Relaxed structures: amorphous Ta56Bi27Ti12Ge5 oxide

A learned potential made each cell by melting and quenching, and DFT then relaxed it at 0 K.

A cell of the glass, with its volume free (Bi8Ge2O69Ta18Ti4), relaxed in r2SCAN+rVV10:
101
Lattice="11.3423 0 0 0 11.3423 0 0 0 11.3423" pbc="T T T"
Ti 1.785 7.217 0.006
Ta 9.692 9.472 0.034
O 0.013 7.893 0.126
Bi 6.929 0.258 0.434
O 6.199 2.549 0.435
O 11.183 5.316 0.475
O 1.709 3.125 0.585
Bi 0.72 1.091 0.827
O 6.413 5.602 0.825
O 4.708 10.214 0.837
Bi 3.898 2.438 0.864
Ge 10.356 6.658 1.286
O 2.641 6.509 1.398
O 9.072 10.702 1.438
O 9.488 8.246 1.551
O 8.923 5.837 1.998
O 2.54 0.723 2.097
O 3.963 4.107 2.091
O 6.867 8.005 2.125
Bi 4.731 8.746 2.476
Ta 7.155 6.123 2.56
O 0.13 6.782 2.662
Ta 3.483 5.633 3.031
O 5.561 1.614 3.127
O 0.349 1.348 3.185
O 8.685 2.173 3.249
O 5.161 6.392 3.228
Bi 8.403 9.365 3.169
O 6.868 4.357 3.308
O 6.101 10.129 3.426
O 1.032 9.715 3.51
Ta 2.081 0.036 3.766
O 2.658 7.398 3.789
O 3.65 10.219 3.92
Ge 10.144 1.529 4.008
Ta 6.941 2.644 4.078
Ta 0.839 7.742 4.057
O 9.745 11.13 4.343
Ta 5.27 0.165 4.49
O 7.692 6.919 4.465
O 10.254 8.53 4.507
O 3.005 4.734 4.575
O 3.424 1.122 4.739
O 7.045 0.758 4.967
O 0.699 6.334 5.384
O 1.038 0.057 5.499
O 5.405 2.943 5.498
Ta 10.95 10.069 5.452
O 10.342 2.118 5.628
O 7.798 3.147 5.763
Bi 3.303 3.079 5.942
O 1.004 8.732 5.991
O 6.04 5.348 6.265
Ta 7.262 6.776 6.283
O 5.166 10.842 6.293
O 5.802 7.907 6.73
Bi 8.76 1.232 6.775
Ta 1.392 6.903 7.042
Bi 2.7 10.305 6.979
O 10.11 10.35 7.059
Ta 6.606 3.771 7.237
O 8.289 5.351 7.291
O 2.274 5.327 7.449
O 2.924 7.978 7.464
O 8.437 7.75 7.594
O 4.498 3.797 7.737
O 6.272 1.854 7.763
O 3.63 0.867 7.886
Ta 5.399 0.282 8.117
O 8.42 2.978 8.136
O 11.208 6.982 8.158
O 7.101 10.466 8.18
Ti 4.782 7.923 8.281
O 1.205 10.365 8.493
O 10.278 1.143 8.618
Ta 9.541 6.135 8.621
O 4.21 9.777 8.731
Ti 10.872 10.751 8.869
Ta 3.422 4.678 9.019
O 4.289 6.373 9.045
Ti 7.75 9.02 8.973
O 6.519 4.515 9.055
O 10.474 4.518 9.244
O 1.936 3.46 9.265
O 6.217 8.132 9.387
O 9.717 9.304 9.375
Ta 9.264 2.565 9.779
O 5.328 0.236 10.12
O 1.89 5.786 10.169
O 8.947 6.809 10.162
O 8.276 1.141 10.42
O 4.381 4.016 10.599
Ta 0.698 4.135 10.59
Ta 3.705 10.356 10.603
O 2.468 0.322 10.839
O 10.893 2.547 10.826
O 8.327 3.838 10.85
O 7.816 9.672 10.835
O 11.006 10.762 10.845
Ta 6.452 4.208 10.926
O 2.784 8.672 10.86

A cell of the glass, with its volume free (Bi9GeO66Ta17Ti4), relaxed in r2SCAN+rVV10:
97
Lattice="11.02 0 0 0 11.02 0 0 0 11.02" pbc="T T T"
O 2.319 6.339 0.16
O 5.224 9.321 0.44
Ta 7.114 9.641 0.38
O 2.425 3.286 0.494
O 2.563 9.114 0.499
Ti 6.954 1.982 0.603
O 9.086 9.725 0.56
O 0.398 1.597 0.671
O 8.705 2.138 0.728
O 4.61 5.582 0.768
O 11.015 6.357 0.874
Ta 1.261 4.806 0.967
O 4.079 0.81 1.129
Bi 8.91 5.512 1.471
O 0.231 8.789 1.455
O 6.9 3.948 1.808
O 10.55 3.955 1.759
Ta 10.203 1.954 2.005
O 6.53 1.351 2.278
Ta 9.581 9.328 2.347
O 7.308 9.371 2.252
Ta 5.405 5.125 2.364
Bi 3.071 2.108 2.524
O 6.659 6.571 2.48
O 1.812 4.81 2.741
O 9.1 7.476 2.665
O 9.79 0.207 2.785
O 4.787 3.341 2.999
Bi 1.518 7.526 3.146
O 0.475 2.099 3.514
O 8.72 2.654 3.473
Ta 6.866 2.655 3.616
Ti 7.232 7.969 3.617
O 4.352 6.063 3.761
O 3.704 0.373 3.879
O 0.101 9.047 3.942
O 8.572 9.255 4.294
Bi 10.955 4.24 4.471
O 6.661 4.446 4.459
O 3.016 8.509 4.451
O 0.445 6.433 4.607
O 5.712 8.481 4.601
Bi 10.972 0.355 5.032
O 7.846 6.852 5.037
O 6.389 1.724 5.209
Ta 3.44 10.238 5.248
Ta 4.44 7.103 5.305
Bi 9.969 7.886 5.48
O 1.245 3.662 6.023
O 9.208 4.716 5.96
Ta 7.437 5.248 6.033
Bi 7.355 10.488 6.039
O 1.931 10.925 5.993
O 4.061 3.551 6.228
O 2.965 6.184 6.224
O 9.842 1.737 6.333
O 5.721 6.383 6.418
O 4.902 10.699 6.474
O 9.783 10.036 6.608
O 3.676 8.551 6.826
Ta 2.61 4.27 7.127
Bi 5.382 2.065 7.168
O 0.655 8.431 7.179
O 6.587 3.872 7.389
Ti 2.055 7.345 7.548
O 7.42 0.964 7.612
O 6.563 9.045 7.568
O 1.256 5.722 7.852
O 7.854 5.881 7.936
Ge 4.84 9.371 7.937
Ta 9.285 1.477 8.089
O 8.774 8.109 8.128
O 2.458 2.977 8.516
Ta 10.249 9.204 8.46
Ti 7.034 7.468 8.69
O 8.708 3.137 8.787
O 3.662 5.255 8.758
Bi 10.303 5.264 8.79
O 0.024 1.754 8.857
O 5.053 7.883 9.026
O 9.343 10.778 9.006
O 4.428 10.562 9.116
Ta 7.172 4.349 9.248
O 2.582 7.719 9.26
O 10.747 7.324 9.519
O 6.043 5.869 9.678
O 0.579 9.535 9.809
Ta 1.428 2.234 10.002
Ta 4.084 6.443 10.014
O 2.38 0.654 10.132
O 6.218 3.071 10.212
O 0.461 4.127 10.21
O 7.41 8.1 10.332
O 8.565 5.17 10.377
O 6.878 0.369 10.736
Ta 0.996 7.997 10.874
Ta 3.716 10.467 10.943

A cell of the glass, with its volume free (Bi8Ge2O67Ta18Ti3), relaxed in r2SCAN+rVV10:
98
Lattice="11.114 0 0 0 11.114 0 0 0 11.114" pbc="T T T"
O 6.485 4.637 0.222
O 9.975 9.682 0.344
O 9.013 3.804 0.405
O 3.753 4.093 0.359
O 3.469 10.36 0.4
O 6.101 10.716 0.657
O 1.712 8.136 0.9
Ta 5.371 3.375 1.204
O 8.61 6.617 1.195
Bi 7.029 8.363 1.316
O 10.262 1.924 1.428
O 7.007 2.271 1.504
Bi 2.353 5.946 1.499
O 4.363 1.752 1.571
O 0.21 5.648 1.655
Ta 9.635 11.082 1.782
Ta 4.379 11.035 2.017
Ti 8.576 2.856 2.086
O 5.082 9.097 2.357
O 8.29 9.86 2.453
O 0.071 10.68 2.593
Ta 9.872 6.166 2.722
O 6.158 6.884 2.693
O 5.512 4.312 2.777
O 8.295 4.501 2.885
O 8.728 1.22 3.093
O 10.423 7.859 3.094
O 2.954 10.765 3.18
O 2.467 4.776 3.336
O 3.189 7.237 3.328
Bi 1.151 9.011 3.452
O 5.554 0.289 3.569
Ta 4.889 8.028 3.928
Ta 6.728 5.374 4.031
O 8.228 6.65 4.074
O 10.434 5.216 4.295
Bi 7.532 10.966 4.459
O 4.956 6.178 4.688
Ta 2.937 5.726 4.846
O 6.862 3.601 4.887
O 6.564 8.534 4.879
O 1.309 6.952 5.024
Bi 3.8 0.143 5.327
O 3.861 8.933 5.341
O 0.172 9.806 5.274
O 1.888 1.647 5.471
O 3.856 4.14 5.612
Ti 0.018 5.933 5.766
Ti 7.961 7.604 5.752
O 8.471 1.446 5.878
O 1.424 4.644 5.853
O 7.031 5.947 6.047
O 9.845 7.439 6.097
O 6.075 10.877 6.319
Ta 2.475 3.106 6.376
Ta 7.855 3.055 6.358
O 8.484 9.594 6.479
O 9.318 4.247 6.65
O 3.339 6.747 6.789
Ta 10.521 9.218 6.817
O 3.984 1.853 7.018
O 2.808 10.376 7.2
O 1.079 8.333 7.468
Ta 3.165 8.472 7.473
O 7.353 7.868 7.605
O 6.65 2.684 7.736
Ta 6.719 9.811 7.663
O 11.018 5.766 7.78
O 10.657 10.876 7.848
O 5.097 8.795 7.902
Bi 6.024 6.292 8.13
O 1.779 3.233 8.165
Ge 9.615 4.792 8.36
Bi 1.6 0.627 8.513
Ta 4.953 2.152 8.615
O 4.409 4.009 8.768
O 7.824 5.091 8.76
O 9.924 8.691 8.849
O 5.749 0.223 8.88
O 9.877 3.166 9.004
O 7.95 10.454 9.167
Bi 0.43 7.119 9.436
O 3.024 8.301 9.41
O 3.366 1.82 9.689
Ta 9.911 10.401 9.737
Ta 2.726 3.895 9.814
O 2.168 5.641 9.819
O 1.094 10.043 9.892
O 9.856 5.725 9.982
O 10.938 1.009 10.058
O 6.887 7.056 10.262
O 5.97 2.271 10.384
Ta 6.866 0.607 10.488
Ta 10.513 2.731 10.768
Ta 7.983 5.604 10.771
Ge 2.374 9.221 10.821
O 1.103 3.401 10.883
O 8.706 0.683 11.023

A cell of the glass, with its volume free (Bi9GeO66Ta17Ti4), relaxed in r2SCAN+rVV10:
97
Lattice="11.2255 0 0 0 11.2255 0 0 0 11.2255" pbc="T T T"
Ta 0.399 8.281 0.014
O 6.044 2.259 0.156
O 3.444 5.679 0.27
O 7.794 5.834 0.253
O 10.239 7.112 0.29
O 10.965 0.805 0.423
Ta 1.505 1.776 0.361
Bi 4.159 10.529 0.377
O 8.064 0.11 0.632
O 0.395 3.447 0.567
Ta 3.848 7.315 1.082
O 1.712 7.558 1.316
O 7.952 8.461 1.313
O 0.724 9.769 1.318
O 2.81 0.712 1.431
O 5.924 4.252 1.717
Ta 8.822 6.694 1.831
O 5.565 6.954 1.77
O 5.41 0.288 1.875
Ta 5.635 2.124 2.033
O 9.639 4.946 1.975
O 3.503 9.181 2.003
Bi 9.689 0.093 2.136
O 9.56 2.174 2.082
Ta 10.795 3.524 2.271
O 1.101 1.98 2.46
O 1.209 4.773 2.712
O 3.958 2.525 2.921
O 10.085 7.428 2.948
Ta 1.64 9.2 2.859
O 7.189 2.185 3.014
O 3.702 6.063 3.139
Ge 2.584 1.301 3.21
Ti 5.614 5.802 3.245
O 7.616 6.203 3.313
O 2.389 10.803 3.785
O 0.089 9.696 3.901
Ta 2.04 5.68 4.014
O 1.585 7.554 3.967
O 10.754 3.327 4.238
O 8.86 0.6 4.291
O 5.461 4.23 4.286
O 2.77 1.837 4.928
Ta 7.536 1.807 4.894
O 5.77 6.883 4.867
O 5.621 1.544 5.01
Bi 10.714 7.884 5.003
O 8.469 8.501 5.089
Ta 4.351 3 5.191
Ta 7.634 6.893 5.317
O 2.994 4.614 5.402
O 0.615 5.327 5.395
O 3.646 8.913 5.402
O 8.265 3.415 5.482
O 9.208 5.753 5.626
Ta 10.155 4.035 5.794
Bi 2.574 10.514 6.194
Bi 9.789 11.08 6.329
O 0.765 9.286 6.543
O 7.687 0.764 6.566
O 10.222 2.185 6.601
O 4.837 3.295 6.934
Ti 1.874 4.704 6.997
Bi 4.546 8.007 7.044
O 2.02 6.616 7.231
O 7.326 6.902 7.191
O 2.021 2.769 7.272
O 5.543 9.957 7.315
O 0.012 4.27 7.534
O 8.568 9.916 7.788
O 0.209 0.361 7.909
Ti 0.411 2.298 7.894
O 10.564 7.449 7.863
O 2.902 9.07 8.032
Ta 1.173 8.089 8.09
Ta 6.979 10.851 8.062
O 2.938 4.699 8.629
Bi 8.848 6.449 8.636
O 6.658 1.385 8.923
Bi 4.355 3.027 9.016
O 9.232 0.686 9.52
O 0.585 9.431 9.519
O 0.383 2.161 9.671
O 5.729 4.538 9.724
O 8.143 8.029 9.739
Ta 11.095 0.036 9.851
O 1.372 7.222 9.913
O 6.711 10.284 9.957
O 1.83 0.291 10.337
Ti 7.782 1.425 10.41
Bi 1.763 4.95 10.512
O 8.264 3.175 10.645
O 2.817 2.985 10.892
O 4.312 8.328 10.862
O 10.015 9.744 10.936
Ta 8.129 9.42 10.961
Ta 6.8 4.286 11.222

A cell of the glass, with its volume free (Bi8Ge2O69Ta18Ti4), relaxed in r2SCAN+rVV10:
101
Lattice="11.3235 0 0 0 11.3235 0 0 0 11.3235" pbc="T T T"
Bi 10.056 10.847 0.138
O 7.784 9.678 0.161
O 2.544 8.482 0.271
O 4.643 0.795 0.35
Ta 6.209 10.789 0.403
O 10.706 1.663 0.812
Ta 9.975 3.308 0.818
Ta 1.68 10.024 1.02
O 2.091 0.538 1.065
O 7.265 0.864 1.096
O 1.759 5.936 1.196
Ta 6.055 6.352 1.181
O 7.687 7.379 1.429
Ta 3.344 1.83 1.726
O -0.001 9.833 1.736
O 5.475 9.951 1.846
O 8.457 3.111 1.931
O 10.904 4.48 1.924
O 2.676 3.578 2.002
O 6.164 4.848 2.142
O 5.189 2.239 2.328
O 4.852 7.334 2.291
O 2.76 9.743 2.639
Ta 7.048 2.046 2.71
Ti 1.356 4.723 2.743
O 2.898 1.31 3.436
Ta 4.699 8.915 3.407
Bi 9.505 5.94 3.655
O 0.265 6.291 3.688
O 7.414 0.599 3.782
Bi 4.621 4.291 3.911
O 2.612 5.63 3.878
O 0.865 3.409 3.965
O 0.124 0.453 4.256
O 6.697 3.218 4.27
O 6.259 8.654 4.305
O 4.603 10.678 4.423
O 9.546 2.694 4.467
Bi 2.241 10.898 4.511
Ge 11.194 2.14 4.636
O 3.365 8.11 4.643
Ta 1.715 7.163 4.759
O 0.69 8.825 4.766
O 9.286 7.622 4.963
O 5.477 5.751 5.229
Bi 10.19 9.59 5.449
Bi 6.501 10.688 5.379
O 3.422 3.379 5.648
O 9.381 5.226 5.724
Bi 8.079 3.148 5.97
O 0.532 2.13 6.374
O 1.409 6.645 6.479
O 2.937 0.737 6.653
O 6.797 1.29 6.729
O 7.254 7.157 6.804
O 9.34 1.384 6.911
Ta 9.025 6.737 6.893
Ta 2.495 2.609 6.96
Ta 5.399 6.173 7.027
O 10.039 8.294 7.259
O 5.122 10.324 7.347
O 11.315 10.66 7.281
O 3.647 5.654 7.429
O 2.363 9.454 7.644
Ge 3.456 10.748 7.758
Ta 10.932 1.009 7.899
O 1.515 4.013 7.961
O 6.26 4.859 8.025
O 5.062 7.796 7.992
O 7.647 10.296 7.965
Ti 1.968 5.88 8.158
Ta 7.768 0.903 8.321
O 3.749 2.693 8.429
O 8.814 5.489 8.469
O 7.865 2.809 8.621
Ta 6.198 9.15 8.62
O 0.04 6.158 8.667
O 1.075 1.746 8.887
Bi 0.611 8.899 8.869
O 3.653 0.225 9.288
O 9.605 0.638 9.285
O 2.226 7.333 9.335
O 7.562 7.985 9.339
Ta 7.196 4.318 9.639
O 6.366 0.785 9.678
Ti 10.248 5.287 9.73
Ti 1.685 3.33 9.853
Ta 4.557 1.768 9.952
O 2.448 5.023 9.961
O 5.453 9.64 10.22
O 5.793 3.315 10.342
O 0.06 3.876 10.531
O 9.983 8.816 10.518
O 0.78 10.412 10.532
O 8.882 3.912 10.629
O 7.085 5.919 10.769
O 3.018 2.543 10.945
O 9.801 6.378 11.048
Ta 8.458 7.817 10.979
Ta 2.745 6.632 11.139
O 4.564 6.287 11.233

A cell of the glass, with its volume free (Bi9GeO66Ta17Ti4), relaxed in r2SCAN+rVV10:
97
Lattice="11.0303 0 0 0 11.0303 0 0 0 11.0303" pbc="T T T"
O 0.586 2.002 0.092
O 9.256 3.508 0.121
O 0.499 9.488 0.135
O 5.213 6.905 0.169
Bi 9.228 9.915 0.611
Ta 1.118 0.269 0.744
Ta 10.912 3.843 0.771
O 3.15 8.886 1.061
O 5.856 9.439 1.136
O 6.745 5.203 1.242
Ta 4.612 5.274 1.248
O 10.715 5.655 1.448
Ta 4.391 10.512 1.458
O 2.827 5.991 1.618
Bi 6.852 7.613 1.593
O 7.24 2.52 1.743
O 10.634 0.028 1.92
O 2.518 0.35 1.947
O 9.475 8.196 2.04
O 8.036 10.798 2.261
O 0.344 3.121 2.501
O 4.983 4.012 2.537
Ta 2.969 7.683 2.498
O 4.898 6.79 2.738
O 5.204 0.588 2.799
Ta 7.141 4.187 2.892
Ta 10.559 6.867 2.881
O 1.116 7.89 2.947
Ti 6.951 1.053 2.965
O 9.005 4.487 3.163
O 3.976 9.248 3.382
O 9.499 1.909 4.085
O 0.375 5.392 4.073
O 6.723 5.625 4.08
Bi 9.702 10.775 4.054
O 6.825 2.745 4.165
Ta 10.509 3.597 4.21
Bi 2.535 1.612 4.436
Ge 5.108 6.214 4.531
O 3.269 7.094 4.494
O 9.617 7.07 4.54
O 7.548 0.455 4.662
O 0.732 0.368 4.941
O 1.128 3.235 5.238
O 4.372 4.785 5.272
Ta 3.974 8.971 5.304
O 3.047 10.715 5.396
O 5.485 7.625 5.583
O 8.097 8.785 5.641
Ta 7.949 2.108 5.738
Bi 2.058 5.283 5.729
O 9.395 3.612 5.864
O 10.801 9.237 5.874
O 3.726 2.411 6.088
Ta 9.752 7.689 6.317
O 2.533 8.582 6.45
O 5.245 9.87 6.446
Ta 1.357 10.201 6.447
O 7.081 3.969 6.463
O 9.11 0.904 6.721
O 6.346 1.652 6.668
Ta 5.248 3.32 6.73
Ta 6.837 8.978 6.979
O 8.638 6.224 7.092
O 0.279 6.683 7.05
O 1.667 0.708 7.484
Ti 8.656 4.427 7.595
O 4.672 4.86 7.828
O 2.102 4.767 8.011
O 8.9 8.485 7.982
O 7.177 10.407 8.144
O 10.392 4.417 8.18
O 0.874 9.395 8.234
O 6.423 7.63 8.305
O 8.325 2.662 8.464
Ta 8.472 0.727 8.609
O 5.005 2.652 8.598
Bi 0.556 2.088 8.75
Bi 3.93 0.533 8.938
Ta 0.608 5.821 8.874
Ti 3.571 3.902 9.018
Ta 8.286 7.012 9.143
O 7.766 5.176 9.192
Bi 4.369 7.179 9.219
O 10.138 0.35 9.328
O 2.647 2.347 9.29
O 3.617 9.158 9.267
O 10.11 6.704 9.629
O 1.864 7.129 9.603
Ti 1.713 9.06 9.721
O 2.091 10.99 10.118
O 7.633 0.961 10.315
O 0.919 4.529 10.355
Bi 7.209 3.055 10.57
O 4.123 4.418 10.677
O 7.862 7.912 10.722
O 4.582 0.571 11.005
